Relaxed surfaces of ReO2F3 (Cmce)

Miller indices refer to the conventional cell with roughly a = 11.1 Å, b = 10.0 Å, c = 13.5 Å. A slab's termination, or an adsorbate's site, needn't be the most stable one. Unless it was free, the lattice is the bulk crystal's, which may come from another functional.

A (001) slab (24 F, 16 O and 8 Re atoms), relaxed in r2SCAN+rVV10:
48
Lattice="7.3796 0 0 -0.8595 7.3293 0 0 0 27.5651" pbc="T T F"
O 2.742 1.111 7.158
O 0.784 2.852 7.158
F 3.294 3.703 7.381
Re 2.151 2.418 8.022
O 5.775 0.518 9.303
O -0.159 5.796 9.303
F 1.305 1.467 9.363
F 3.711 2.234 9.397
F 1.787 3.946 9.397
F 6.083 3.135 9.471
F 2.405 6.406 9.471
Re 5.455 1.701 10.442
Re 1.054 5.616 10.442
F 4.176 0.817 11.426
F 0.325 4.242 11.426
F 5.144 5.782 11.381
O 6.721 1.538 11.525
O 0.745 6.854 11.525
F 4.673 3.293 11.563
F 2.726 5.025 11.563
Re 4.391 4.936 12.843
F 3.288 3.696 13.64
O 5.809 4.564 13.646
O 3.856 6.301 13.646
F 0.028 0.032 13.925
O 2.549 0.899 13.919
O 0.596 2.636 13.919
Re 1.131 1.271 14.722
F 6.846 1.36 16.002
O 4.864 3.189 16.04
O 2.601 5.203 16.04
F 0.554 6.958 16.002
F 4.445 0.578 16.139
F 0.056 4.482 16.139
F 1.884 2.117 16.184
Re 5.173 1.951 17.123
Re 1.335 5.365 17.123
F 6.525 2.742 18.094
F 1.963 6.8 18.094
F 5.906 0.282 18.168
F 4.565 5.131 18.202
F -0.408 5.899 18.168
O 3.961 2.132 18.262
O 1.656 4.182 18.262
Re 5.411 6.083 19.543
F 0.034 0.038 20.184
O 6.002 4.775 20.407
O 4.044 6.517 20.407

A (111) slab (48 F, 32 O and 16 Re atoms), relaxed in r2SCAN+rVV10:
96
Lattice="7.3796 0 0 0.8595 15.214 0 0 0 28.6726" pbc="T T F"
O 1.887 4.608 7.416
O 4.549 6.398 7.718
F 7.14 14.299 8.342
O 0.796 0.951 8.506
O 7.087 3.838 8.65
O 2.31 13.631 8.665
F 0.442 6.384 8.766
Re 1.131 4.681 8.909
F 2.94 8.182 8.853
Re 4.365 7.087 9.234
O 5.571 8.249 9.269
Re 1.251 14.752 9.315
F 3.867 0.647 9.634
F 6.358 11.415 9.59
F 2.756 5.79 9.652
F 2.08 3.346 9.752
O 1.541 10.856 10.023
F 5.201 5.77 10.205
F 6.296 0.567 10.389
O 4.96 2.888 10.571
F 7.815 13.261 10.552
F 0.611 5.047 10.893
F 2.138 15.089 10.891
Re 7.572 11.206 10.952
Re 4.534 1.39 11.184
F 3.787 7.65 11.166
F 3.664 12.704 11.165
O 7.087 9.699 11.495
F 5.257 14.576 11.747
O 3.077 1.7 11.942
F 5.984 12.091 11.997
F 6.723 6.88 12.078
F 1.068 11.769 12.478
F 1.808 6.718 12.557
F 2.378 9.183 12.61
F 5.616 1.385 12.675
O 6.296 4.336 12.835
Re 7.539 5.457 12.903
Re 4.325 13.045 12.85
F 1.549 4.267 13.1
F 4.194 6.136 13.166
Re 3.467 7.834 13.23
O 4.887 8.708 13.372
O 3.151 14.117 13.373
O 3.863 11.603 13.566
O 1.026 1.483 13.866
F 5.647 13.545 14.03
O 3.879 3.224 14.197
O 7.442 6.019 14.475
F 6.534 10.912 14.643
O 2.915 7.76 14.806
O 0.938 12.854 15.107
O 6.435 0.534 15.301
O 1.65 10.339 15.3
Re 0.474 1.408 15.443
F 7.127 3.107 15.507
F 2.393 4.976 15.573
Re 3.782 3.786 15.77
O 5.025 4.907 15.838
Re 7.855 11.412 15.822
F 5.705 7.858 15.998
F 1.563 0.06 16.063
F 2.134 2.524 16.116
F 3.734 12.687 16.194
F 4.598 2.363 16.595
O 0.864 7.543 16.73
F 6.197 12.366 16.676
F 6.924 9.881 16.926
O 5.094 14.758 17.178
F 0.154 1.592 17.506
Re 6.788 7.853 17.489
F 1.137 11.753 17.508
Re 4.609 13.251 17.72
F 3.33 4.196 17.78
F 2.663 9.368 17.782
O 6.361 6.354 18.102
F 4.365 11.195 18.12
F 5.026 8.675 18.284
F 6.12 3.473 18.467
O 3.261 13.6 18.649
F 1.862 5.897 18.92
F 1.186 3.453 19.02
F 7.455 8.596 19.038
F 5.822 13.042 19.082
O 5.75 0.993 19.403
Re 6.956 2.155 19.438
Re 3.55 9.704 19.357
F 1.001 1.061 19.82
Re 2.811 4.562 19.764
F 3.5 2.858 19.907
O 4.234 5.405 20.023
O 2.491 10.825 20.008
O 3.145 8.292 20.167
F 5.041 10.158 20.331
O 6.772 2.845 20.954
O 2.055 4.634 21.256

A (112) slab (72 F, 48 O and 24 Re atoms), relaxed in r2SCAN+rVV10 with the first 98 atoms held:
144
Lattice="7.3796 0 0 1.719 19.8147 0 0 0 33.5893" pbc="T T F"
F 3.831 1.827 11.99
O 8.072 18.316 12.018
O 1.708 5.208 12.131
O 2.647 15.049 12.191
F 6.896 1.082 12.479
Re 1.337 9.479 12.558
O 1.664 11.121 12.579
F 3.247 17.935 12.584
Re 1.923 19.207 12.722
F 7.951 7.548 12.833
Re 7.67 5.472 12.978
F 1.896 0.553 13.148
F 4.613 10.244 13.117
O 7.133 3.922 13.301
O 8.072 13.763 13.361
O 5.783 16.81 13.388
F 3.636 6.99 13.528
F 6.027 19.69 13.536
Re 2.11 14.581 13.704
F 2.446 2.935 13.79
F 7.025 9.793 13.755
Re 3.551 1.486 14.042
F 6.016 6.274 13.991
F 3.215 13.132 13.957
F 2.025 9.077 14.218
F 8.732 16.192 14.21
O 4.968 2.304 14.385
O 5.907 12.145 14.445
O 8.976 19.072 14.358
F 1.048 5.823 14.629
F 3.765 15.514 14.598
Re 5.37 10.595 14.768
F 5.089 8.52 14.913
Re 5.456 16.675 15.024
O 3.997 4.946 15.167
Re 4.324 6.588 15.188
F 4.133 17.947 15.162
F 6.144 14.985 15.267
O 3.014 1.018 15.555
O 3.953 10.859 15.615
O 6.687 17.566 15.728
F 1.829 14.24 15.757
O 3.093 7.205 16.141
F 6.533 4.04 16.211
F 6.475 10.207 16.187
F 5.706 0.438 16.491
O 1.708 3.44 16.537
F 5.648 6.605 16.466
O 7.213 12.894 16.949
F 4.691 16.219 16.921
O 1.787 9.627 17.123
O 2.568 19.601 17.063
F 7.756 15.474 17.411
Re 0.477 4.057 17.49
O 0.804 5.699 17.511
F 2.387 12.513 17.515
Re 8.443 13.784 17.653
F 7.091 2.125 17.765
Re 6.811 0.05 17.91
F 3.753 4.822 18.048
F 2.756 14.946 18.079
O 7.993 18.314 18.233
O 7.213 8.341 18.293
O 4.924 11.388 18.319
F 2.777 1.567 18.46
F 5.167 14.268 18.468
Re 1.251 9.159 18.636
F 6.165 4.371 18.686
F 3.305 17.328 18.721
F 5.156 0.852 18.923
F 2.355 7.71 18.888
Re 4.41 15.879 18.973
F 1.165 3.655 19.149
F 7.873 10.77 19.142
O 8.116 13.65 19.29
O 5.828 16.696 19.316
O 5.047 6.723 19.376
F 2.905 10.092 19.53
F 0.188 0.401 19.561
Re 4.511 5.173 19.699
F 4.23 3.097 19.845
Re 4.597 11.253 19.956
Re 3.464 1.166 20.119
F 3.273 12.524 20.094
O 4.856 19.339 20.098
F 5.285 9.563 20.198
O 3.093 5.437 20.546
O 3.873 15.41 20.486
F 0.97 8.818 20.688
O 5.827 12.144 20.66
O 2.234 1.783 21.072
F 5.615 4.785 21.118
F 7.393 18.432 21.143
F 4.788 1.183 21.398
F 6.565 14.831 21.422
O 2.567 17.833 21.468
O 6.353 7.472 21.881
F 3.831 10.797 21.853
O 1.764 0.764 7.287
O 4.884 2.45 8.447
O 8.86 19.322 8.415
Re 1.218 0.247 8.783
F 3.965 18.548 8.941
F 0.546 1.859 9.378
F 2.937 1.044 9.678
Re 4.566 2.299 10.085
F 3.179 3.497 10.2
F 5.323 0.64 10.33
O 5.762 3.237 10.787
F 2.685 19.649 10.816
F 7.387 9.479 11.29
F 6.57 5.863 11.563
O 2.562 8.861 11.603
O 1.692 14.132 21.991
F 6.838 10.063 22.297
Re 8.712 18.434 22.426
O 7.312 0.261 22.477
F 1.548 7.173 22.515
Re 7.56 8.396 22.583
F 7.959 16.497 22.674
Re 7.664 14.429 22.843
F 1.822 9.643 22.989
F 4.629 19.341 22.966
O 7.1 12.891 23.182
F 4.187 8.78 23.324
F 3.561 15.752 23.473
F 7.004 18.713 23.616
F 2.557 11.954 23.703
F 6 15.251 23.837
Re 3.544 10.411 23.892
F 2.016 18.012 24.083
O 7.217 8.284 24.219
O 5.014 11.112 24.275
O 4.304 1.257 24.428
F 8.418 14.791 24.486
F 4.964 17.493 24.632
Re 5.38 19.541 24.644
Re 4.368 15.536 25.112
O 4.167 13.878 25.26
O 2.962 9.929 25.386
O 2.246 0.031 25.487
O 3.151 16.15 26.083
F 6.418 19.001 26.058
F 5.762 15.749 26.29

A (100) slab (48 F, 32 O and 16 Re atoms), relaxed in r2SCAN+rVV10:
96
Lattice="9.8097 0 0 0 13.3322 0 0 0 27.9975" pbc="T T F"
O 0.541 1.194 7.318
O 5.446 5.472 7.318
O 4.364 7.861 7.318
O 9.269 12.138 7.318
Re 0 0 8.36
Re 4.905 6.666 8.36
F 8.182 0.739 8.785
F 3.277 5.927 8.785
F 6.533 7.405 8.785
F 1.628 12.593 8.785
O 2.281 3.226 9.941
O 7.186 3.44 9.941
O 2.624 9.892 9.941
O 7.529 10.106 9.941
F 0.537 1.176 10.007
F 5.441 5.49 10.007
F 4.368 7.842 10.007
F 9.273 12.156 10.007
F 2.783 0.939 11.195
F 7.688 5.727 11.195
F 2.122 7.605 11.195
F 7.026 12.393 11.195
Re 1.673 2.409 11.269
Re 6.578 4.257 11.269
Re 3.232 9.075 11.269
Re 8.137 10.923 11.269
F 0.023 3.22 11.356
F 4.927 3.446 11.356
F 4.882 9.886 11.356
F 9.787 10.112 11.356
F 0.689 1.108 12.592
O 2.394 3.192 12.559
O 7.299 3.474 12.559
F 5.594 5.558 12.592
F 4.216 7.774 12.592
O 2.511 9.858 12.559
O 7.416 10.14 12.559
F 9.121 12.224 12.592
O 5.6 1.108 12.719
O 0.695 5.558 12.719
O 9.115 7.774 12.719
O 4.21 12.224 12.719
Re 4.905 0 13.764
F 8.3 0.962 13.807
F 3.395 5.704 13.807
Re 0 6.666 13.764
F 6.414 7.628 13.807
F 1.509 12.37 13.807
Re 0 0 14.234
F 3.395 0.962 14.19
F 8.3 5.704 14.19
Re 4.905 6.666 14.234
F 1.509 7.628 14.19
F 6.414 12.37 14.19
O 0.695 1.108 15.278
O 5.6 5.558 15.278
O 4.21 7.774 15.278
O 9.115 12.224 15.278
F 5.594 1.108 15.405
O 7.299 3.192 15.439
O 2.394 3.474 15.439
F 0.689 5.558 15.405
F 9.121 7.774 15.405
O 7.416 9.858 15.439
O 2.511 10.14 15.439
F 4.216 12.224 15.405
F 4.927 3.22 16.642
F 0.023 3.446 16.642
F 9.787 9.886 16.642
F 4.882 10.112 16.642
Re 6.578 2.409 16.728
Re 1.673 4.257 16.728
Re 8.137 9.075 16.728
Re 3.232 10.923 16.728
F 7.688 0.939 16.802
F 2.783 5.727 16.802
F 7.026 7.605 16.802
F 2.122 12.393 16.802
F 5.441 1.176 17.99
F 0.537 5.49 17.99
F 9.273 7.842 17.99
F 4.368 12.156 17.99
O 7.186 3.226 18.056
O 2.281 3.44 18.056
O 7.529 9.892 18.056
O 2.624 10.106 18.056
F 3.277 0.739 19.213
F 8.182 5.927 19.213
F 1.628 7.405 19.213
F 6.533 12.593 19.213
Re 4.905 0 19.637
Re 0 6.666 19.637
O 5.446 1.194 20.68
O 0.541 5.472 20.68
O 9.269 7.861 20.68
O 4.364 12.138 20.68

A (221) slab (72 F, 48 O and 24 Re atoms), relaxed in r2SCAN+rVV10 with the first 88 atoms held:
144
Lattice="7.3796 0 0 0.8595 27.6534 0 0 0 29.7164" pbc="T T F"
F 6.565 27.122 11.642
F 7.091 1.575 11.816
Re 4.511 5.185 11.82
F 3.273 24.463 11.754
F 7.873 22.471 11.888
F 1.165 3.609 12.167
F 1.896 10.633 12.29
Re 1.251 20.839 12.322
Re 4.597 23.315 12.317
O 3.093 5.861 12.394
O 6.353 8.295 12.433
O 4.968 12.774 12.398
O 5.827 24.444 12.436
Re 3.551 11.899 12.546
O 7.213 19.965 12.47
O 1.708 26.877 12.474
Re 7.584 9.424 12.551
F 2.905 22.106 12.578
F 2.777 1.476 12.701
F 4.308 10.268 12.981
F 6.533 15.217 13.013
Re 7.67 27.553 13.048
F 4.23 3.51 13.053
F 1.528 8.276 13.115
F 5.615 5.616 13.226
O 0.804 17.314 13.223
F 2.355 19.75 13.311
F 5.285 22.017 13.426
F 5.156 1.119 13.476
O 1.708 14.885 13.609
O 7.257 10.185 14.006
O 3.014 12.313 14.075
Re 7.857 15.916 14.084
F 3.753 16.861 14.146
F 0.97 21.65 14.238
F 3.831 23.944 14.164
O 7.133 26.416 14.151
F 0.188 1.08 14.256
Re 3.464 2.025 14.318
O 0.928 5.628 14.327
O 5.047 19.178 14.251
O 4.064 7.755 14.396
O 2.234 3.056 14.793
F 6.165 16.821 14.926
F 6.896 23.577 14.976
F 2.446 25.844 15.091
O 3.137 0.626 15.179
F 5.706 12.324 15.176
F 2.414 9.665 15.287
F 7.091 14.431 15.349
F 4.788 2.723 15.389
F 7.013 7.673 15.421
Re 4.511 18.041 15.353
F 1.165 16.464 15.701
F 1.896 23.488 15.824
Re 0.391 6.041 15.856
Re 3.737 8.517 15.851
O 3.093 18.717 15.928
O 4.968 25.629 15.932
O 6.353 5.167 16.004
O 4.968 9.646 15.969
O 0.849 12.079 16.008
O 6.353 21.15 15.966
F 2.046 7.308 16.112
Re 7.584 22.279 16.085
Re 3.551 24.754 16.08
F 2.777 14.331 16.235
F 5.674 0.419 16.546
F 4.308 23.123 16.514
Re 6.811 12.755 16.582
F 4.23 16.365 16.586
F 1.528 21.131 16.648
O 7.324 2.516 16.757
F 1.496 4.952 16.844
F 5.615 18.472 16.76
F 4.425 7.219 16.96
F 5.156 13.975 17.009
O 0.848 0.087 17.142
O 7.257 23.041 17.54
Re 6.998 1.118 17.617
O 3.014 25.168 17.608
F 2.894 2.063 17.68
F 2.972 9.146 17.697
O 6.274 11.618 17.684
O 4.188 4.38 17.785
F 7.49 6.852 17.772
F 7.568 13.935 17.789
Re 3.464 14.88 17.852
O 1.848 7.625 7.255
O 4.884 9.741 7.297
F 3.186 11.557 8.242
F 0.564 9.666 8.377
O 7.205 7.16 8.849
Re 1.266 8.009 8.778
Re 4.58 10.482 8.769
O 5.77 11.655 8.856
F 2.954 9.199 9.111
F 6.513 2.378 9.492
O 0.794 4.447 9.669
F 2.307 6.854 9.763
F 5.353 9.206 9.848
O 1.695 2.021 10.076
Re 0.472 3.058 10.551
F 3.761 4.003 10.619
F 3.846 11.081 10.636
O 5.051 6.322 10.718
F 0.963 8.771 10.704
O 1.796 20.418 10.796
O 4.918 22.559 10.856
F 6.173 3.975 11.407
F 6.905 10.724 11.44
F 2.45 12.982 11.554
O 2.237 15.914 18.324
F 5.299 2.011 18.458
F 5.985 8.743 18.525
F 1.647 11.079 18.632
O 3.145 13.489 18.732
F 5.749 25.139 18.703
Re 3.651 3.242 18.888
F 4.794 15.567 18.918
F 7.103 27.261 18.872
F 0.294 1.668 19.238
F 0.988 8.743 19.298
O 2.238 3.922 19.472
O 5.536 6.308 19.531
O 4.131 10.764 19.538
Re 6.735 7.473 19.626
Re 2.685 9.925 19.619
O 0.85 24.925 19.642
F 2.707 27.198 19.836
F 3.377 8.264 20.024
F 3.348 1.562 20.11
Re 6.793 25.625 20.139
F 0.735 6.397 20.182
F 4.758 3.656 20.291
F 5.11 26.824 20.461
O 6.412 8.228 21.086
O 2.111 10.319 21.142
O 6.206 24.519 21.251
F 7.5 26.841 21.33
Re 2.622 0.094 21.413
O 1.429 1.143 21.939
O 3.186 26.358 22.302
F 4.016 0.755 22.411

A (113) slab (72 F, 48 O and 24 Re atoms), relaxed in r2SCAN+rVV10:
144
Lattice="7.3796 0 0 2.5784 25.7142 0 0 0 30.33" pbc="T T F"
O 3.938 24.642 7.611
O 9.246 23.125 8.139
F 4.302 22.073 8.226
O 6.976 25.375 8.581
O 2.298 8.427 8.844
Re 3.364 23.559 8.753
F 7.155 9.23 9.024
O 3.149 11.461 9.127
F 7.958 12.082 9.324
O 7.831 6.709 9.554
F 5.141 23.813 9.843
Re 1.031 8.237 9.922
F 2.79 24.791 9.996
O 2.46 13.73 10.248
Re 6.712 25.157 10.222
Re 2.133 12.086 10.302
F 2.68 0.553 10.4
F 3.097 22.332 10.424
F 7.561 23.534 10.379
F 1.439 10.138 10.722
F 4.673 9.369 10.783
O 5.288 0.431 10.926
F 5.711 12.914 11.186
O 3.738 17.457 11.22
F 2.023 7.785 11.411
F 6.966 8.433 11.417
O 8.733 20.73 11.665
F 3.14 11.666 11.781
F 8.117 12.381 11.825
O 8.918 16.182 11.843
F 3.985 20.486 11.893
F 6.065 24.593 12.13
O 4.735 7.222 12.327
F 6.14 10.703 12.338
O 6.23 18.858 12.333
Re 2.603 21.616 12.341
F 9.195 23.271 12.41
F 6.405 2.789 12.496
Re 5.186 8.826 12.468
F 3.898 15.125 12.49
Re 2.976 16.718 12.515
O 1.588 2.093 12.667
F 6.67 22.187 12.797
F 4.255 22.853 12.751
F 7.316 5.966 12.937
Re 6.339 12.719 12.907
O 2.447 5.145 13.072
O 6.822 14.301 13.17
O 7.117 0.334 13.252
O 3.924 9.498 13.339
F 2.324 18.248 13.322
Re 0.204 1.906 13.591
O 4.868 12.645 13.696
F 4.616 17.218 13.738
F 6.388 8.666 13.853
Re 5.912 23.463 13.896
F 7.115 17.02 14.019
Re 6.192 18.606 13.986
O 2.485 21.238 13.967
Re 1.32 5.773 14.137
F 7.379 11.898 14.184
F 0.42 3.877 14.31
O 1.777 7.38 14.263
F 4.741 24.836 14.252
F 2.431 15.944 14.372
F 4.742 19.654 14.405
O 7.392 19.634 14.545
O 7.321 24.171 14.455
F 3.598 3.021 14.615
F 5.942 2.099 14.884
F 4.638 6.602 15.111
O 5.484 22.433 15.143
F 1.022 1.6 15.219
O 2.755 11.484 15.187
F 7.098 6.104 15.446
F 2.062 5.182 15.715
O 8.226 14.282 15.785
O 8.298 9.746 15.875
F 3.497 14.263 15.925
F 5.241 4.326 16.02
F 5.808 17.973 15.958
O 3.884 0.822 16.067
F 3.498 9.08 16.078
F 8.239 22.019 16.146
Re 4.34 2.43 16.193
Re 2.047 15.311 16.344
F 8.503 16.897 16.311
Re 2.327 10.454 16.434
O 5.754 12.679 16.363
F 9.231 25.251 16.477
F 3.623 16.699 16.592
O 3.371 21.272 16.634
Re 5.456 6.297 16.739
F 5.915 15.669 17.008
O 4.315 24.419 16.991
O 5.923 7.868 17.078
O 8.797 19.615 17.16
O 3.213 3.058 17.258
F 5.724 2.237 17.393
Re 9.28 21.198 17.423
F 1.569 11.73 17.533
F 3.985 11.064 17.579
O 4.073 6.11 17.663
F 6.635 5.414 17.834
Re 5.263 17.199 17.815
F 4.341 18.792 17.84
F 6.424 10.646 17.92
Re 3.053 25.091 17.862
O 0.925 0.981 18.003
Re 5.636 12.301 17.989
O 2.009 15.059 17.997
F 9.479 23.214 17.992
F 2.174 9.324 18.2
F 4.254 13.431 18.437
O 6.7 17.735 18.487
F 7.502 21.536 18.505
F 5.099 22.251 18.549
O 6.886 13.187 18.665
F 3.638 0.418 18.919
F 8.653 25.484 18.913
O 4.502 16.459 19.11
F 2.528 21.003 19.144
O 7.753 7.772 19.404
F 3.566 24.548 19.547
F 6.8 23.779 19.608
F 2.98 7.65 19.93
F 5.142 11.585 19.906
F 8.057 10.383 19.951
Re 6.106 21.831 20.028
Re 1.527 8.76 20.108
O 5.779 20.187 20.082
F 5.449 9.126 20.334
Re 7.208 25.68 20.408
F 3.098 10.104 20.487
O 5.209 1.494 20.776
F 7.661 21.835 21.006
O 5.09 22.456 21.203
F 8.464 24.687 21.306
O 5.941 25.49 21.486
Re 4.875 10.358 21.577
O 1.263 8.542 21.749
F 3.937 11.844 22.104
O 6.373 10.792 22.191
O 4.301 9.274 22.719

A (110) slab (48 F, 32 O and 16 Re atoms), relaxed in r2SCAN+rVV10:
96
Lattice="7.3796 0 0 0 13.3322 0 0 0 31.823" pbc="T T F"
O 4.96 11.984 7.506
F 2.942 0.392 7.602
O 5.409 1.117 8.283
F 0.595 12.153 8.271
O 1.591 9.681 8.368
Re 4.393 13.149 8.569
F 2.929 11.803 9.262
Re 1.078 10.838 9.465
O 6.915 10.318 9.861
F 3.377 0.922 10.037
F 5.196 12.514 10.094
F 2.144 3.108 10.35
O 0.682 7.621 10.713
F 0.924 12.494 10.737
O 4.774 3.112 10.759
F 1.936 10.199 10.965
F 6.8 1.119 11.157
F 6.121 5.882 11.267
Re 3.423 2.448 11.491
O 4.613 10.159 11.68
O 1.267 5.377 11.925
Re 0.217 6.677 12.019
F 3.637 7.717 12.033
F 1.775 1.278 12.05
F 4.265 1.088 12.419
Re 0.136 0.057 12.477
F 6.121 8.085 12.499
O 6.353 12.188 12.543
O 3.157 3.47 12.787
Re 4.359 9.131 12.973
F 1.503 12.401 13.217
F 1.065 7.619 13.352
F 6.715 5.819 13.717
O 2.952 9.724 13.657
O 7.119 1.028 13.782
F 5.584 3.566 14.052
F 5.538 9.874 14.175
F 4.438 7.601 14.42
O 0.814 3.688 14.494
O 4.17 12.411 14.474
F 2.802 5.711 14.696
F 2.356 0.996 14.928
Re 6.812 4.317 15.2
O 0.623 9.987 15.303
O 4.853 1.272 15.735
F 5.111 5.425 15.71
F 6.978 12.397 15.733
Re 3.706 0.054 15.754
F 0.223 5.731 16.09
Re 3.496 6.721 16.069
O 2.349 7.939 16.088
F 2.091 12.092 16.113
O 6.579 3.321 16.52
Re 0.39 10.983 16.623
F 4.846 7.662 16.895
F 4.4 12.377 17.127
O 3.031 5.744 17.349
O 6.388 10.354 17.329
F 2.763 0.935 17.403
F 1.664 3.208 17.648
F 1.618 10.232 17.771
O 0.082 7.695 18.041
F 0.487 12.485 18.106
O 4.25 3.058 18.166
F 6.136 0.953 18.471
F 5.699 5.735 18.606
Re 2.843 2.465 18.85
O 4.045 10.136 19.036
F 1.081 1.419 19.324
O 0.849 5.522 19.28
Re 7.065 6.723 19.346
F 2.936 7.754 19.404
Re 6.985 0.011 19.804
F 3.565 1.051 19.791
F 5.426 7.944 19.773
O 5.935 12.043 19.898
O 2.589 3.493 20.143
Re 3.779 9.115 20.332
F 1.081 12.548 20.556
F 0.402 7.785 20.666
F 5.265 3.533 20.858
O 6.52 0.955 21.11
F 6.278 5.827 21.086
O 2.427 9.778 21.064
F 5.057 9.774 21.473
F 2.006 5.848 21.729
F 3.825 7.588 21.786
O 0.286 3.652 21.962
Re 6.124 4.172 22.358
F 4.272 5.137 22.561
Re 2.809 6.483 23.254
O 5.611 3.015 23.455
O 1.793 7.783 23.54
F 6.606 5.487 23.552
F 4.26 7.058 24.221
O 2.242 5.318 24.317

A (011) slab (72 F, 48 O and 24 Re atoms), relaxed in r2SCAN+rVV10:
144
Lattice="11.0273 0 0 0 16.5523 0 0 0 30.0563" pbc="T T F"
O 4.201 4.016 7.229
O 6.826 4.016 7.229
Re 5.514 4.069 8.269
F 5.514 5.878 8.591
F 5.514 2.301 8.784
F 5.514 11.029 9.341
F 3.303 13.214 9.405
F 7.725 13.214 9.405
F 5.514 15.437 9.44
O 1.547 4.359 9.801
O 9.48 4.359 9.801
F 4.227 4.145 9.916
F 6.8 4.145 9.916
F 3.162 6.425 10.227
F 7.866 6.425 10.227
O 4.201 9.238 10.804
O 6.826 9.238 10.804
O 1.582 11.86 10.9
O 9.445 11.86 10.9
O 4.206 0.594 11.002
O 6.822 0.594 11.002
Re 2.586 4.869 11.013
Re 8.441 4.869 11.013
Re 5.514 10.258 11.007
O 1.555 14.481 10.97
O 9.473 14.481 10.97
Re 2.598 13.174 11.102
Re 8.429 13.174 11.102
Re 5.514 16.113 11.149
O 1.306 0.89 11.193
O 9.721 0.89 11.193
F 4.227 11.876 11.355
F 6.8 11.876 11.355
F 4.211 14.479 11.393
F 6.816 14.479 11.393
F 2.875 3.233 11.801
F 8.152 3.233 11.801
O 1.546 5.532 12.145
O 9.481 5.532 12.145
Re 0 1.136 12.21
F 0 2.987 12.163
F 4.219 5.331 12.244
F 6.808 5.331 12.244
F 5.514 7.404 12.919
F 5.514 10.318 12.853
F 2.753 13.143 12.934
F 8.275 13.143 12.934
F 5.514 15.918 12.979
F 0 16.052 13.055
F 0 7.866 13.198
F 2.527 10.278 13.234
F 8.501 10.278 13.234
F 0 12.896 13.275
O 3.972 1.548 13.806
O 7.055 1.548 13.806
F 1.285 1.554 13.806
F 9.742 1.554 13.806
Re 5.514 5.806 13.833
F 5.514 3.959 13.937
F 2.498 3.696 14.41
F 8.529 3.696 14.41
O 4.206 6.087 14.836
O 6.821 6.087 14.836
O 1.307 6.31 14.923
O 9.721 6.31 14.923
Re 2.931 2.018 15.028
Re 8.097 2.018 15.028
Re 0 7.353 14.961
F 1.299 9.002 15.049
O 3.988 8.984 15.02
O 7.04 8.984 15.02
F 9.728 9.002 15.049
Re 2.945 10.294 15.028
Re 8.082 10.294 15.028
F 1.299 11.586 15.008
O 3.988 11.604 15.036
O 7.04 11.604 15.036
F 9.728 11.586 15.008
Re 0 13.235 15.095
O 1.307 14.278 15.134
O 9.721 14.278 15.134
O 4.206 14.501 15.22
O 6.821 14.501 15.22
F 2.498 0.34 15.647
F 8.529 0.34 15.647
F 5.514 0.077 16.119
Re 5.514 14.782 16.223
F 1.285 2.482 16.25
O 3.972 2.488 16.25
O 7.055 2.488 16.25
F 9.742 2.482 16.25
F 0 7.692 16.781
F 2.527 10.31 16.823
F 8.501 10.31 16.823
F 0 12.722 16.858
F 0 4.536 17.002
F 5.514 4.67 17.077
F 2.753 7.445 17.122
F 8.275 7.445 17.122
F 5.514 13.184 17.137
F 5.514 10.27 17.203
Re 0 2.9 17.847
F 4.219 15.257 17.812
F 6.808 15.257 17.812
F 0 1.049 17.893
O 1.546 15.056 17.911
O 9.481 15.056 17.911
F 2.875 0.803 18.255
F 8.152 0.803 18.255
F 4.211 6.109 18.664
F 6.816 6.109 18.664
F 4.227 8.712 18.701
F 6.8 8.712 18.701
O 1.306 3.146 18.863
O 9.721 3.146 18.863
Re 5.514 4.475 18.908
Re 2.598 7.414 18.954
Re 8.429 7.414 18.954
Re 5.514 10.331 19.049
Re 2.586 15.719 19.044
Re 8.441 15.719 19.044
O 4.206 3.442 19.055
O 6.822 3.442 19.055
O 1.555 6.108 19.087
O 9.473 6.108 19.087
O 1.582 8.728 19.156
O 9.445 8.728 19.156
O 4.201 11.35 19.252
O 6.826 11.35 19.252
F 3.162 14.163 19.829
F 7.866 14.163 19.829
F 4.227 16.443 20.14
F 6.8 16.443 20.14
O 1.547 16.229 20.255
O 9.48 16.229 20.255
F 5.514 5.151 20.617
F 3.303 7.374 20.651
F 7.725 7.374 20.651
F 5.514 9.559 20.716
F 5.514 1.735 21.272
F 5.514 14.71 21.465
Re 5.514 16.519 21.788
O 4.201 0.02 22.827
O 6.826 0.02 22.827
